Relaxed point defects in Zr3Sn7O20 (P2/c)

Each is one defect in a periodic cell, named by the atoms that it adds and removes. Nearby atoms may have rearranged, and its site needn't be the most stable one. Unless it was free, the lattice is the bulk crystal's, which may come from another functional.

O in place of one Sn atom (O161Sn55Zr24, charge -2), loosely relaxed in r2SCAN:
240
Lattice="0 11.4716 0 0.0404 5.7358 -10.4876 -24.0839 0 0.0497" pbc="T T T"
O -1.278 8.055 -10.164
O -20.557 10.899 -10.209
O -5.879 10.89 -10.177
O -5.882 16.62 -10.173
O -20.275 7.921 -10.133
O -10.908 7.988 -10.052
O -6.108 7.992 -10.085
O -15.479 10.854 -10.086
O -1.082 10.862 -10.085
O -6.109 13.725 -10.085
O -1.334 13.743 -10.125
O -15.442 16.563 -10.068
O -1.084 16.601 -10.075
O -15.676 7.97 -10.032
O -10.726 10.846 -10.033
O -15.719 13.69 -10.014
O -10.907 13.721 -10.05
O -10.724 16.581 -10.032
O -20.532 13.697 -9.932
O -20.307 16.543 -9.95
O -21.644 10.004 -9.743
Sn -4.764 6.698 -9.259
Sn -4.755 12.444 -9.257
Sn -14.38 6.676 -9.175
Sn -12.012 9.543 -9.152
Zr -7.19 9.635 -9.193
Sn -2.396 9.573 -9.246
Sn -14.391 12.415 -9.176
Sn -12.011 15.276 -9.154
Sn -2.386 15.304 -9.241
Zr -7.196 15.364 -9.195
Sn -9.639 6.693 -9.132
Zr -24.01 6.827 -9.077
Zr -16.832 9.593 -9.11
Sn -9.639 12.426 -9.131
Zr -16.843 15.358 -9.124
Sn -19.259 6.692 -9.035
Zr -24.04 12.45 -9.025
Sn -19.291 12.407 -9.019
Sn -21.617 15.305 -9.042
O -3.698 5.122 -8.359
O -3.519 8.001 -8.352
O -3.706 10.856 -8.363
O -13.274 5.109 -8.263
O -13.1 7.978 -8.263
O -8.316 7.987 -8.298
O -13.289 10.845 -8.269
O -13.108 13.714 -8.262
O -8.318 13.721 -8.295
O -3.546 13.764 -8.324
O -22.964 5.113 -8.238
O -8.549 5.13 -8.222
O -17.842 7.936 -8.238
O -18.201 10.837 -8.195
O -8.549 10.865 -8.22
O -17.922 13.696 -8.23
O -18.138 5.117 -8.121
O -22.864 7.969 -8.06
O -23.067 11.04 -8.061
O -22.743 13.802 -8.125
O -5.89 12.073 -7.552
O -15.46 6.33 -7.455
O -5.888 6.341 -7.549
O -6.118 9.231 -7.458
O -1.364 9.223 -7.515
O -15.486 12.058 -7.46
O -6.125 14.968 -7.456
O -1.335 14.963 -7.499
O -20.378 6.289 -7.35
O -10.735 6.347 -7.413
O -1.126 6.333 -7.446
O -15.697 9.211 -7.397
O -10.919 9.201 -7.427
O -10.739 12.08 -7.415
O -1.187 12.102 -7.417
O -15.716 14.942 -7.405
O -10.918 14.936 -7.428
O -20.354 9.073 -7.305
O -20.361 12.069 -7.323
O -20.514 14.917 -7.331
Sn -14.398 4.758 -6.558
Sn -4.775 4.787 -6.635
Zr -7.212 7.584 -6.572
Sn -2.41 7.657 -6.626
Sn -14.394 10.5 -6.551
Sn -4.773 10.523 -6.627
Zr -7.21 13.316 -6.571
Sn -2.428 13.413 -6.598
Zr -24.042 4.744 -6.515
Sn -9.653 4.771 -6.511
Zr -16.83 7.569 -6.48
Sn -12.028 7.638 -6.53
Sn -21.606 7.742 -6.533
Zr -24.034 10.443 -6.523
Sn -9.655 10.506 -6.509
Zr -16.85 13.303 -6.498
Sn -12.026 13.377 -6.534
Sn -19.279 4.77 -6.427
Sn -19.3 10.443 -6.44
Sn -21.65 13.362 -6.435
O -8.329 3.485 -5.671
O -3.535 3.496 -5.697
O -3.702 6.364 -5.733
O -8.33 9.22 -5.672
O -3.532 9.219 -5.706
O -3.723 12.107 -5.722
O -17.926 3.471 -5.602
O -13.116 3.464 -5.639
O -13.29 6.328 -5.641
O -8.558 6.336 -5.601
O -22.935 6.366 -5.625
O -17.867 9.215 -5.591
O -13.108 9.204 -5.639
O -18.167 12.038 -5.551
O -13.295 12.072 -5.647
O -8.563 12.074 -5.603
O -22.739 3.466 -5.514
O -18.166 6.33 -5.522
O -22.746 9.198 -5.468
O -22.959 12.108 -5.546
O -5.893 5.151 -4.924
O -1.33 8.02 -4.903
O -5.904 10.885 -4.921
O -1.334 13.756 -4.87
O -15.483 5.107 -4.839
O -10.744 5.108 -4.789
O -1.081 5.142 -4.833
O -15.694 7.965 -4.763
O -10.927 7.985 -4.808
O -6.126 7.991 -4.841
O -15.472 10.845 -4.828
O -10.745 10.845 -4.787
O -1.102 10.897 -4.795
O -15.716 13.696 -4.781
O -10.93 13.723 -4.81
O -6.129 13.726 -4.837
O -20.341 5.083 -4.695
O -20.566 7.972 -4.689
O -20.352 10.836 -4.697
O -20.549 13.702 -4.721
Zr -7.215 3.9 -3.954
Sn -2.398 3.85 -3.993
Sn -4.772 6.713 -4.01
Sn -2.397 9.586 -3.995
Sn -4.783 12.445 -3.998
Sn -12.032 3.805 -3.911
Zr -16.832 3.86 -3.873
Sn -14.398 6.67 -3.924
Sn -9.659 6.69 -3.887
Zr -24.009 6.79 -3.948
Sn -12.029 9.537 -3.908
Zr -16.829 9.598 -3.859
Zr -7.217 9.631 -3.95
Sn -14.4 12.411 -3.93
Sn -9.661 12.429 -3.888
Zr -24.059 12.498 -3.856
Sn -21.65 3.807 -3.804
Sn -19.294 6.692 -3.82
Sn -21.637 9.555 -3.788
Sn -19.273 12.404 -3.831
O -8.339 2.252 -3.052
O -3.534 2.283 -3.088
O -3.702 5.136 -3.11
O -8.339 7.984 -3.052
O -3.522 8.014 -3.093
O -3.712 10.867 -3.108
O -17.92 2.212 -2.989
O -13.121 2.238 -3.02
O -22.962 5.141 -2.997
O -13.303 5.103 -3.018
O -8.567 5.131 -2.975
O -17.925 7.957 -2.977
O -13.119 7.974 -3.014
O -13.302 10.836 -3.02
O -22.964 10.863 -2.953
O -8.569 10.868 -2.977
O -18.132 5.141 -2.908
O -22.745 8.01 -2.875
O -18.144 10.853 -2.903
O -22.745 2.299 -2.812
O -1.34 3.516 -2.258
O -5.902 6.343 -2.309
O -1.335 9.243 -2.257
O -5.909 12.076 -2.299
O -20.457 3.409 -2.187
O -15.71 3.451 -2.165
O -10.939 3.463 -2.184
O -6.138 3.497 -2.219
O -15.497 6.318 -2.209
O -10.758 6.342 -2.171
O -1.098 6.382 -2.244
O -10.938 9.198 -2.18
O -6.14 9.229 -2.218
O -15.49 12.045 -2.217
O -10.758 12.081 -2.171
O -1.107 12.112 -2.193
O -20.368 6.329 -2.111
O -20.517 9.179 -2.082
O -15.729 9.176 -2.122
O -20.359 12.025 -2.126
Sn -2.418 1.932 -1.372
Sn -4.792 4.787 -1.393
Sn -2.409 7.674 -1.369
Sn -4.792 10.519 -1.389
Sn -12.047 1.902 -1.287
Zr -7.235 1.851 -1.327
Sn -14.421 4.752 -1.306
Sn -9.675 4.769 -1.266
Zr -0.018 4.837 -1.325
Sn -12.045 7.634 -1.284
Zr -7.231 7.58 -1.328
Sn -14.414 10.482 -1.307
Sn -9.674 10.506 -1.267
Zr -16.856 1.798 -1.242
Sn -19.264 4.707 -1.246
Zr -16.881 7.532 -1.236
Sn -21.64 7.629 -1.177
Zr -24.068 10.491 -1.219
Sn -19.267 10.5 -1.188
Sn -21.543 1.899 -1.142
O -3.72 0.633 -0.493
O -3.554 3.484 -0.471
O -3.715 6.364 -0.496
O -3.56 9.219 -0.471
O -13.313 0.592 -0.404
O -8.582 0.604 -0.359
O -17.894 3.476 -0.39
O -13.131 3.465 -0.394
O -8.348 3.487 -0.426
O -22.441 3.745 -0.37
O -13.32 6.33 -0.4
O -8.582 6.338 -0.359
O -23.051 6.437 -0.368
O -17.956 9.165 -0.361
O -13.131 9.193 -0.392
O -8.349 9.22 -0.429
O -18.087 0.496 -0.252
O -22.982 0.698 -0.349
O -18.263 6.284 -0.258
O -22.711 9.245 -0.295

O in place of one Sn atom (O161Sn55Zr24, charge -4), loosely relaxed in r2SCAN:
240
Lattice="0 11.4716 0 0.0404 5.7358 -10.4876 -24.0839 0 0.0497" pbc="T T T"
O -1.301 8.003 -10.157
O -5.846 10.866 -10.169
O -1.303 13.739 -10.159
O -5.841 16.596 -10.166
O -10.853 8.001 -10.07
O -6.069 7.989 -10.11
O -1.069 10.862 -10.093
O -15.492 10.972 -10.095
O -6.084 13.72 -10.108
O -1.07 16.596 -10.095
O -15.771 8.14 -10.033
O -10.703 10.824 -9.997
O -20.348 10.9 -9.976
O -10.898 13.753 -10.048
O -15.649 13.853 -9.98
O -10.636 16.537 -9.987
O -20.44 16.639 -10.001
O -20.579 8.001 -9.935
O -20.535 13.734 -9.942
Sn -4.763 6.696 -9.268
Sn -2.391 9.568 -9.263
Sn -4.768 12.434 -9.269
Sn -2.39 15.305 -9.262
Zr -16.79 9.602 -9.225
Zr -7.21 9.629 -9.193
Sn -14.378 12.488 -9.165
Zr -7.224 15.372 -9.204
Sn -9.652 6.696 -9.127
Zr -24.023 6.774 -9.127
Sn -12.051 9.493 -9.129
Sn -21.594 9.6 -9.063
Sn -9.663 12.436 -9.143
Zr -24.027 12.512 -9.134
Sn -19.19 12.474 -9.061
Sn -12.075 15.36 -9.141
Zr -16.668 15.672 -9.112
Sn -19.294 6.709 -9.03
Sn -21.594 15.308 -9.044
O -3.661 5.128 -8.36
O -3.493 7.996 -8.363
O -3.664 10.865 -8.362
O -3.495 13.732 -8.364
O -8.276 7.98 -8.316
O -13.263 10.909 -8.292
O -8.291 13.723 -8.322
O -22.973 5.119 -8.241
O -18.351 5.061 -8.204
O -13.272 5.075 -8.152
O -8.482 5.161 -8.184
O -16.043 6.238 -8.163
O -18.093 8.109 -8.215
O -13.114 8.108 -8.179
O -22.964 10.869 -8.242
O -18.149 10.93 -8.151
O -8.484 10.899 -8.214
O -13.053 13.713 -8.246
O -17.922 13.792 -8.238
O -22.749 8.044 -8.135
O -22.735 13.755 -8.135
O -5.846 6.346 -7.545
O -1.079 6.361 -7.471
O -6.088 9.215 -7.48
O -1.315 9.218 -7.532
O -15.464 12.076 -7.464
O -5.85 12.081 -7.544
O -1.076 12.098 -7.472
O -6.09 14.955 -7.492
O -1.311 14.951 -7.532
O -10.683 6.355 -7.387
O -15.76 9.244 -7.391
O -10.827 9.202 -7.428
O -20.366 12.1 -7.358
O -10.668 12.096 -7.392
O -15.636 14.904 -7.444
O -10.864 14.926 -7.439
O -20.438 6.344 -7.339
O -20.575 9.273 -7.305
O -20.57 14.977 -7.291
O -15.934 5.85 -6.722
Sn -4.778 4.773 -6.649
Sn -12.08 7.633 -6.583
Zr -7.23 7.557 -6.576
Sn -2.404 7.645 -6.638
Zr -16.846 7.656 -6.606
Sn -14.361 10.477 -6.614
Sn -4.777 10.511 -6.647
Zr -7.227 13.313 -6.585
Zr -16.815 13.366 -6.583
Sn -2.405 13.381 -6.64
Zr -24.039 4.719 -6.505
Sn -14.286 4.679 -6.51
Sn -9.658 4.769 -6.508
Zr -24.042 10.454 -6.514
Sn -9.631 10.497 -6.514
Sn -11.971 13.382 -6.537
Sn -19.24 4.792 -6.405
Sn -21.616 7.674 -6.42
Sn -19.214 10.542 -6.449
Sn -21.597 13.384 -6.421
O -8.295 3.481 -5.692
O -3.507 3.477 -5.741
O -3.671 6.34 -5.738
O -8.278 9.206 -5.688
O -3.505 9.213 -5.74
O -13.24 12.054 -5.694
O -3.674 12.08 -5.739
O -13.055 3.395 -5.571
O -17.915 3.509 -5.585
O -13.305 6.329 -5.617
O -8.52 6.311 -5.564
O -22.979 6.371 -5.616
O -18.268 6.43 -5.57
O -17.957 9.232 -5.572
O -13.108 9.213 -5.625
O -8.501 12.046 -5.583
O -22.967 12.098 -5.614
O -22.75 3.459 -5.507
O -22.752 9.212 -5.501
O -18.163 12.107 -5.539
O -5.864 5.121 -4.925
O -6.095 7.976 -4.865
O -1.322 8.001 -4.912
O -15.458 10.829 -4.899
O -5.859 10.856 -4.919
O -1.088 10.858 -4.852
O -6.1 13.723 -4.869
O -1.323 13.736 -4.914
O -10.716 5.084 -4.765
O -1.089 5.123 -4.846
O -15.75 7.938 -4.778
O -10.921 7.969 -4.835
O -10.686 10.816 -4.774
O -15.708 13.688 -4.825
O -10.861 13.722 -4.809
O -20.391 5.147 -4.712
O -20.567 7.998 -4.677
O -20.362 10.888 -4.73
O -20.537 13.721 -4.684
O -15.33 4.943 -4.636
Sn -2.412 3.83 -4.019
Zr -7.241 3.896 -3.95
Sn -4.784 6.691 -4.025
Zr -7.223 9.615 -3.954
Sn -2.412 9.567 -4.019
Sn -14.355 12.41 -4.012
Sn -4.79 12.433 -4.025
Sn -12.01 3.792 -3.855
Sn -14.418 6.657 -3.913
Sn -9.687 6.685 -3.881
Zr -24.046 6.773 -3.883
Sn -12.029 9.518 -3.927
Zr -16.764 9.603 -3.877
Sn -9.649 12.408 -3.883
Zr -24.052 12.502 -3.888
Sn -21.612 3.831 -3.808
Zr -16.789 3.775 -3.804
Sn -19.218 6.717 -3.805
Sn -21.601 9.589 -3.804
Sn -19.201 12.427 -3.792
O -8.288 2.235 -3.075
O -3.516 2.259 -3.12
O -3.682 5.127 -3.114
O -8.312 7.97 -3.072
O -3.516 7.994 -3.12
O -13.28 10.833 -3.089
O -3.684 10.864 -3.116
O -13.083 2.224 -3.041
O -22.981 5.121 -2.995
O -18.185 5.11 -2.952
O -13.229 5.138 -2.956
O -8.551 5.128 -2.953
O -13.1 7.958 -3.024
O -22.979 10.858 -2.992
O -8.512 10.859 -2.956
O -17.892 2.192 -2.917
O -22.755 2.281 -2.898
O -22.753 8.026 -2.891
O -17.925 7.998 -2.935
O -18.174 10.832 -2.901
O -15.452 12.089 -2.366
O -1.331 3.476 -2.293
O -5.881 6.337 -2.307
O -1.332 9.215 -2.291
O -5.873 12.079 -2.3
O -10.885 3.422 -2.176
O -6.109 3.483 -2.242
O -15.486 6.366 -2.169
O -1.099 6.363 -2.227
O -15.671 9.219 -2.184
O -10.914 9.194 -2.193
O -6.104 9.207 -2.237
O -10.683 12.099 -2.158
O -1.101 12.092 -2.232
O -20.57 3.5 -2.075
O -15.699 3.451 -2.089
O -20.381 6.352 -2.111
O -10.729 6.365 -2.136
O -20.56 9.233 -2.068
O -20.397 12.066 -2.119
Sn -2.423 1.908 -1.396
Sn -4.799 4.775 -1.402
Sn -2.427 7.647 -1.396
Sn -4.798 10.51 -1.403
Zr -7.245 1.837 -1.327
Sn -12.087 1.865 -1.252
Zr -24.064 4.718 -1.267
Sn -14.404 4.782 -1.283
Zr -7.25 7.566 -1.331
Sn -12.061 7.665 -1.269
Zr -24.06 10.451 -1.261
Sn -9.682 10.509 -1.264
Sn -14.364 10.611 -1.298
Sn -21.621 1.909 -1.196
Sn -19.242 4.795 -1.205
Sn -9.701 4.758 -1.246
Sn -21.622 7.652 -1.189
Zr -16.785 7.69 -1.181
Sn -19.25 10.521 -1.164
Zr -16.68 1.687 -1.097
O -13.143 0.458 -0.455
O -3.692 0.607 -0.495
O -3.524 3.479 -0.498
O -3.697 6.346 -0.497
O -8.317 9.215 -0.457
O -3.527 9.214 -0.495
O -23.004 0.639 -0.381
O -18.005 3.477 -0.388
O -13.078 3.514 -0.431
O -8.311 3.486 -0.445
O -22.986 6.365 -0.374
O -13.305 6.361 -0.379
O -13.154 9.194 -0.384
O -8.525 0.579 -0.33
O -18.299 0.654 -0.26
O -22.767 3.477 -0.283
O -8.556 6.323 -0.346
O -18.184 6.375 -0.314
O -22.773 9.193 -0.269
O -17.963 9.248 -0.299
O -15.848 11.023 -0.03

O in place of one Sn atom (O161Sn55Zr24, charge +1, atomic moments summing to 0.8 μB), loosely relaxed in r2SCAN:
240
Lattice="0 11.4716 0 0.0404 5.7358 -10.4876 -24.0839 0 0.0497" pbc="T T T"
O -1.298 8.008 -10.159
O -5.867 10.872 -10.194
O -1.299 13.741 -10.159
O -5.873 16.613 -10.199
O -6.111 7.982 -10.113
O -15.45 10.85 -10.078
O -10.705 10.88 -10.106
O -1.065 10.86 -10.07
O -10.879 13.72 -10.093
O -6.098 13.731 -10.114
O -15.401 16.523 -10.059
O -10.739 16.591 -10.096
O -1.069 16.597 -10.069
O -10.962 8.006 -10.046
O -15.696 13.715 -9.984
O -20.487 8.008 -9.925
O -20.301 10.851 -9.894
O -20.514 13.747 -9.929
O -20.332 16.611 -9.927
O -15.245 8.087 -9.783
Sn -4.766 6.697 -9.283
Sn -2.4 9.563 -9.26
Sn -4.767 12.434 -9.281
Sn -2.401 15.296 -9.26
Sn -9.659 6.701 -9.175
Zr 0.032 6.766 -9.161
O -14.34 7.343 -9.154
Sn -12.012 9.64 -9.249
Zr -7.198 9.624 -9.237
Sn -14.378 12.428 -9.176
Sn -9.618 12.428 -9.164
Zr 0.037 12.504 -9.165
Sn -11.981 15.25 -9.2
Zr -7.197 15.37 -9.222
Zr -16.74 15.441 -9.059
Sn -19.235 6.704 -9.014
Sn -21.614 9.567 -9.022
Zr -16.844 9.783 -8.978
Sn -19.261 12.476 -9.004
Sn -21.615 15.312 -9.027
O -3.68 5.126 -8.373
O -3.509 7.996 -8.363
O -13.44 8.104 -8.386
O -3.679 10.862 -8.372
O -3.508 13.73 -8.362
O -13.251 5.096 -8.269
O -8.583 5.135 -8.264
O -17.85 8.019 -8.275
O -8.344 7.987 -8.329
O -8.58 10.834 -8.262
O -13.287 10.855 -8.27
O -13.088 13.705 -8.286
O -8.309 13.721 -8.327
O -22.946 5.129 -8.203
O -22.945 10.862 -8.205
O -17.914 13.735 -8.178
O -18.175 5.138 -8.112
O -22.711 8.005 -8.127
O -22.719 13.751 -8.123
O -18.162 10.936 -8.039
O -5.889 6.325 -7.583
O -5.887 12.061 -7.58
O -10.835 6.321 -7.489
O -11.035 9.165 -7.497
O -6.122 9.221 -7.5
O -1.308 9.204 -7.536
O -15.52 12.012 -7.489
O -10.755 12.063 -7.462
O -1.075 12.087 -7.452
O -10.916 14.934 -7.462
O -1.31 14.941 -7.536
O -6.116 14.96 -7.494
O -1.076 6.349 -7.447
O -15.684 14.864 -7.355
O -15.673 6.168 -7.292
O -20.334 6.364 -7.295
O -20.516 9.212 -7.304
O -15.729 9.226 -7.339
O -20.363 12.089 -7.292
O -20.525 14.953 -7.299
Sn -4.776 4.774 -6.66
Sn -4.777 10.507 -6.663
Sn -14.442 4.778 -6.557
Zr -7.213 7.579 -6.62
Sn -2.41 7.647 -6.638
Sn -9.683 10.485 -6.557
Zr -7.207 13.308 -6.601
Sn -12.026 13.379 -6.554
Sn -2.409 13.382 -6.637
Zr 0.027 4.706 -6.541
Sn -9.652 4.759 -6.544
Zr -16.818 7.521 -6.506
Sn -12.024 7.619 -6.511
Zr 0.023 10.449 -6.542
Sn -14.394 10.521 -6.532
Zr -16.843 13.288 -6.474
Sn -19.252 4.774 -6.391
Sn -21.627 7.643 -6.399
Sn -19.302 10.516 -6.355
Sn -21.634 13.392 -6.395
O -3.693 6.348 -5.754
O -3.689 12.08 -5.755
O -13.118 3.49 -5.676
O -8.323 3.48 -5.707
O -3.516 3.476 -5.741
O -13.328 6.354 -5.681
O -8.589 6.35 -5.675
O -13.13 9.182 -5.67
O -8.351 9.213 -5.719
O -3.518 9.211 -5.742
O -13.314 12.091 -5.652
O -8.569 12.061 -5.662
O -17.92 3.471 -5.553
O -22.96 6.346 -5.584
O -17.973 9.222 -5.56
O -22.96 12.089 -5.582
O -22.727 3.469 -5.487
O -18.162 6.312 -5.458
O -22.729 9.203 -5.504
O -18.183 12.069 -5.458
O -5.891 5.14 -4.956
O -5.888 10.873 -4.958
O -6.132 7.979 -4.885
O -1.32 8.001 -4.913
O -6.114 13.715 -4.878
O -1.319 13.738 -4.913
O -10.758 5.139 -4.843
O -1.088 5.119 -4.828
O -15.738 7.974 -4.76
O -10.923 8.005 -4.837
O -15.497 10.866 -4.814
O -10.767 10.85 -4.841
O -1.086 10.86 -4.827
O -10.929 13.738 -4.845
O -20.359 5.115 -4.671
O -15.441 5.072 -4.747
O -20.544 7.984 -4.668
O -20.393 10.861 -4.652
O -20.526 13.729 -4.667
O -15.744 13.692 -4.719
Sn -12.039 3.837 -3.957
Sn -2.421 3.822 -4.015
Zr -7.205 3.879 -3.987
Sn -4.788 6.698 -4.041
Zr -7.22 9.623 -3.999
Sn -2.418 9.56 -4.017
Sn -4.78 12.427 -4.039
Zr -16.818 3.888 -3.852
Sn -14.416 6.701 -3.924
Sn -9.64 6.704 -3.938
Zr 0.009 6.752 -3.922
Zr -16.863 9.593 -3.873
Sn -12.037 9.557 -3.925
Sn -14.396 12.416 -3.905
Sn -9.645 12.432 -3.95
Zr 0.016 12.499 -3.915
Sn -21.626 3.824 -3.763
Sn -19.273 6.679 -3.762
Sn -21.653 9.545 -3.77
Sn -19.292 12.406 -3.756
O -8.326 2.245 -3.094
O -3.527 2.257 -3.119
O -3.699 5.125 -3.131
O -8.327 7.99 -3.09
O -3.527 7.994 -3.121
O -3.695 10.861 -3.129
O -13.115 2.271 -3.045
O -22.963 5.119 -2.955
O -13.287 5.143 -3.029
O -8.546 5.143 -3.041
O -13.115 7.984 -3.04
O -13.33 10.825 -3.026
O -22.973 10.856 -2.958
O -8.562 10.868 -3.032
O -17.926 2.205 -2.898
O -22.724 2.265 -2.869
O -22.745 7.994 -2.872
O -17.95 7.975 -2.933
O -18.16 5.099 -2.842
O -18.151 10.875 -2.845
O -1.326 3.466 -2.293
O -5.892 6.34 -2.328
O -6.131 9.232 -2.264
O -1.33 9.204 -2.291
O -5.893 12.072 -2.331
O -10.907 3.499 -2.242
O -6.133 3.487 -2.246
O -15.502 6.349 -2.197
O -1.096 6.346 -2.203
O -10.73 6.355 -2.219
O -10.932 9.207 -2.218
O -10.738 12.092 -2.231
O -1.096 12.087 -2.203
O -15.727 3.453 -2.08
O -20.541 9.208 -2.053
O -15.741 9.205 -2.144
O -15.426 12.117 -2.123
O -20.508 3.465 -2.039
O -20.347 6.334 -2.028
O -20.352 12.077 -2.026
Zr -7.228 1.839 -1.365
Sn -2.43 1.912 -1.393
Sn -11.977 1.958 -1.357
Sn -4.795 4.777 -1.416
Zr -7.216 7.596 -1.362
Sn -2.431 7.646 -1.395
Sn -4.795 10.512 -1.417
Zr -16.87 1.831 -1.265
Zr 0.004 4.707 -1.294
Sn -14.41 4.798 -1.327
Sn -9.627 4.795 -1.327
Sn -12.021 7.627 -1.324
Zr 0.001 10.444 -1.293
Sn -14.428 10.473 -1.266
Sn -9.655 10.51 -1.321
Sn -21.644 7.637 -1.16
Zr -16.849 7.6 -1.199
Sn -21.64 1.905 -1.145
Sn -19.24 4.758 -1.118
Sn -19.261 10.491 -1.137
O -13.081 0.466 -0.472
O -3.709 0.611 -0.506
O -13.119 3.478 -0.461
O -8.35 3.479 -0.471
O -3.537 3.477 -0.497
O -3.708 6.346 -0.505
O -8.337 9.229 -0.463
O -3.538 9.213 -0.498
O -8.597 0.614 -0.395
O -13.296 6.333 -0.402
O -8.549 6.338 -0.388
O -13.112 9.175 -0.416
O -22.976 0.612 -0.334
O -22.737 3.469 -0.256
O -17.824 3.467 -0.267
O -22.97 6.344 -0.334
O -22.747 9.202 -0.258
O -17.928 9.221 -0.293
O -18.128 0.597 -0.221
O -18.146 6.303 -0.193
